Relaxed structures: CsBeBr3

One point defect at a time was put into CsBeBr3: Br vacancy; Cs vacancy; Cu interstitial. The perfect cell has 35 atoms. Its lattice was held, and the atoms relaxed.

CsBeBr3 (R3m), relaxed in PBEsol:
{"group": "R3m", "cell": {"a": 7.416, "c": 10.744}, "sites": [["Be", "3a", 0, 0, 0.4172], ["Br", "9b", 0.0114, 0.5057, 0.0707], ["Cs", "3a", 0, 0, 0.022]]}

A neutral Br vacancy in CsBeBr3 (R3m), 35-atom cell, spin-polarized, relaxed in PBEsol:
34
Lattice="9.451 0 -5.1104 -4.1686 -11.1247 -0.1798 -1.9413 -3.7082 -11.1197" pbc="T T T"
Br 1.569 -9.383 -14.212
Br 1.458 -12.974 -13.99
Br 6.079 -5.63 -13.961
Br 5.438 -9.143 -13.777
Be 1.932 -11.139 -13.181
Br -0.892 -7.405 -11.559
Cs -5.624 -14.786 -11.508
Cs 2.785 -7.382 -11.345
Br 2.424 -11.051 -11.155
Cs -1.546 -10.993 -10.9
Cs 6.836 -3.719 -10.772
Br 0.825 -5.323 -8.977
Br -3.99 -12.939 -8.832
Br 4.579 -5.539 -8.445
Br 4.162 -9.103 -8.317
Br -0.142 -9.375 -8.037
Br 8.49 -2.013 -7.977
Be -3.155 -7.43 -7.853
Br 4.061 -1.818 -7.921
Be 0.884 -3.593 -7.838
Be 5.088 -7.375 -7.63
Be 0.165 -11.173 -6.952
Br 6.148 -7.463 -5.852
Br -2.674 -7.39 -5.844
Br 1.144 -3.724 -5.791
Br 1.981 -11.157 -5.662
Cs -3.275 -11.121 -5.657
Cs 1.408 -7.37 -5.575
Cs 5.853 -3.78 -5.507
Be 0.021 -11.222 -4.6
Br -0.586 -9.513 -3.516
Br 3.689 -1.908 -3.438
Br -0.699 -5.581 -2.936
Be -0.066 -3.766 -2.182

A neutral Cs vacancy in CsBeBr3 (R3m), 35-atom cell, relaxed in PBEsol:
34
Lattice="9.451 0 -5.1104 -4.1686 -11.1247 -0.1798 -1.9413 -3.7082 -11.1197" pbc="T T T"
Br 1.457 -9.272 -14.077
Br 1.413 -12.849 -14.042
Br 5.599 -5.685 -13.872
Br 5.531 -9.262 -13.826
Be 2.007 -11.067 -13.198
Be 2.037 -3.71 -13.249
Be 6.177 -7.464 -13.012
Br -1.428 -7.518 -11.531
Br 2.958 -3.706 -11.391
Br 2.837 -11.054 -11.294
Cs -1.856 -11.213 -11.204
Cs 2.295 -7.323 -11.01
Cs 6.731 -3.718 -11.001
Br 0.307 -12.916 -8.692
Br -3.915 -13.039 -8.64
Br 0.191 -9.338 -8.641
Br 0.285 -5.492 -8.498
Br 4.554 -5.544 -8.519
Br 4.342 -9.104 -8.433
Be 0.857 -11.122 -7.811
Be 0.947 -3.705 -7.703
Be 5.064 -7.345 -7.625
Br 1.742 -11.115 -5.952
Br -2.351 -7.466 -6.045
Br 1.925 -3.714 -5.873
Br 5.877 -7.333 -5.727
Cs -2.897 -11.129 -5.595
Cs 1.498 -7.47 -5.606
Cs 5.667 -3.632 -5.439
Br -0.726 -5.575 -3.252
Br -0.751 -9.335 -3.188
Br -0.88 -2.007 -3.171
Br 3.433 -1.798 -3.006
Be -0.221 -3.779 -2.341

A neutral Cu interstitial in CsBeBr3 (R3m), 35-atom cell, spin-polarized, relaxed in PBEsol:
36
Lattice="9.451 0 -5.1104 -4.1686 -11.1247 -0.1798 -1.9413 -3.7082 -11.1197" pbc="T T T"
Br 1.378 -12.998 -14.01
Br 1.289 -9.402 -13.982
Br 5.431 -9.255 -13.764
Br 5.346 -5.682 -13.676
Be 1.955 -11.193 -13.17
Be 6.136 -7.47 -13.014
Br -1.466 -7.406 -11.431
Br 2.632 -3.657 -11.359
Br 2.843 -11.189 -11.299
Cs -1.942 -11.092 -11.222
Cs -1.797 -3.714 -11.182
Cs 2.38 -7.44 -11.035
Cs 6.445 -3.766 -10.669
Br -3.966 -13.087 -8.793
Br 0.325 -9.387 -8.673
Br 0.209 -5.533 -8.652
Br 0.097 -12.946 -8.556
Br 4.574 -9.245 -8.525
Br 4.201 -5.639 -8.328
Br 8.54 -1.914 -8.205
Be 0.873 -11.181 -7.798
Be 0.805 -3.759 -7.769
Be 5.356 -7.323 -7.698
Br -2.035 -7.445 -6.234
Br 1.783 -11.198 -5.934
Cs 1.88 -7.45 -5.863
Br 1.623 -3.773 -5.863
Cs -2.9 -11.305 -5.833
Br 5.688 -7.416 -5.585
Cs 5.377 -3.76 -5.349
Cu -2.592 -8.109 -3.917
Br -0.505 -9.34 -3.411
Br -0.807 -5.491 -3.136
Br 3.154 -1.788 -2.962
Be -0.286 -3.697 -2.245
Be 3.89 -0.026 -2.181
